Relaxed structures from a DFT study of these cases:
- an inhibitor layer of 1,2,4-triazole (bound by triazole + OH* → C2H2N3* + H2O) on amorphous SiO2 with 4.1 OH per nm²
- a full inhibitor layer of 1,2,4-triazole (bound by triazole + OH* → C2H2N3* + H2O) on amorphous SiO2 with 4.1 OH per nm²

They can include metastable forms and reference structures, such as a clean host or a free molecule. Learned potentials proposed many of the starting structures, and made any amorphous part.

A slab (H12O60Si29), relaxed in r2SCAN+rVV10 with the first 34 atoms held:
101
Lattice="12.0481 0 0 -0.1842 12.0409 0 0 0 27.5" pbc="T T F"
H 6.495 8.504 6
H 1.397 2.37 6.221
H 5.891 4.253 6.189
H 11.44 11.547 6.235
O 0.269 11.591 6.618
O 0.771 2.226 6.933
O 8.161 3.645 7.092
H 10.633 4.226 7.212
Si 6.606 3.958 7.436
Si 6.571 8.685 7.449
Si 0.771 0.764 7.654
O 7.192 10.182 7.743
H 2.94 4.14 7.884
Si 9.444 3.98 8.027
O 5.941 2.668 8.148
O 7.549 7.546 8.092
O 5.076 8.57 8.086
O 2.237 0.405 8.21
O 6.488 5.182 8.481
O 9.145 0.083 8.704
O 11.695 0.874 8.784
O 9.067 5.368 8.81
O 3.884 10.753 8.875
O 9.703 2.679 8.951
Si 7.654 6.183 8.968
Si 7.948 10.878 9
Si 3.326 0.06 9.347
Si 10.2 1.178 9.301
Si 4.285 9.267 9.312
O 8.806 9.659 9.647
O 2.968 8.441 9.835
O 6.863 11.426 10.101
O 5.329 9.28 10.562
O 2.308 11.819 10.685
Si 3.012 4.295 9.331
O 3.008 5.891 9.46
O 4.471 1.165 9.661
Si 5.366 2.516 9.669
O 4.383 3.747 9.987
O 1.805 3.596 10.161
O 7.32 6.418 10.536
Si 2.852 7.02 10.573
O 6.531 2.628 10.807
O 10.35 1.09 10.902
Si 9.2 9.471 11.213
O 1.41 6.787 11.283
O 10.691 9.985 11.49
O 11.73 3.266 11.563
O 4.137 7.029 11.575
Si 1.297 3.308 11.675
O 9 7.959 11.714
Si 7.11 11.489 11.705
O 9.046 3.177 11.781
Si 10.451 2.351 11.923
Si 4.96 8.403 11.911
O 7.961 0.864 12.035
Si 7.609 2.437 12.008
Si 7.653 7.085 11.964
Si 2.015 0.281 12.143
O 8.188 10.365 12.101
O 1.953 1.915 12.221
O 0.341 11.778 12.369
O 6.407 8.003 12.488
O 1.686 4.571 12.653
Si 1.18 6.122 12.749
O 5.871 11.317 12.73
O 3.963 9.258 12.846
Si 11.438 10.562 12.8
O 7.931 6.053 13.172
O 0.245 9.302 13.345
O 2.772 11.626 13.268
O 10.718 1.806 13.412
O 11.716 6.149 13.356
O 7.13 2.767 13.52
O 1.97 7.165 13.727
O 10.38 11.205 13.869
Si 3.375 10.279 13.957
Si 1.183 8.456 14.366
Si 5.956 11.284 14.383
Si 10.295 0.664 14.475
H 8.035 10.465 14.585
Si 8.23 6.478 14.725
O 9.703 7.189 14.744
O 8.739 0.93 14.806
Si 11.197 6.626 14.839
O 6.22 0.74 14.946
Si 7.384 1.855 14.867
O 2.289 9.501 14.884
O 7.136 10.275 14.876
O 4.58 10.673 14.938
H 7.042 8.373 15.128
O 7.113 7.433 15.357
O 0.158 7.769 15.426
O 8.334 5.132 15.636
O 11.205 0.751 15.809
O 11.123 5.351 15.862
H 9.226 4.972 15.979
H 7.54 3.711 16.051
O 7.35 2.761 16.179
H 11.934 4.965 16.196
H 10.902 1.304 16.53
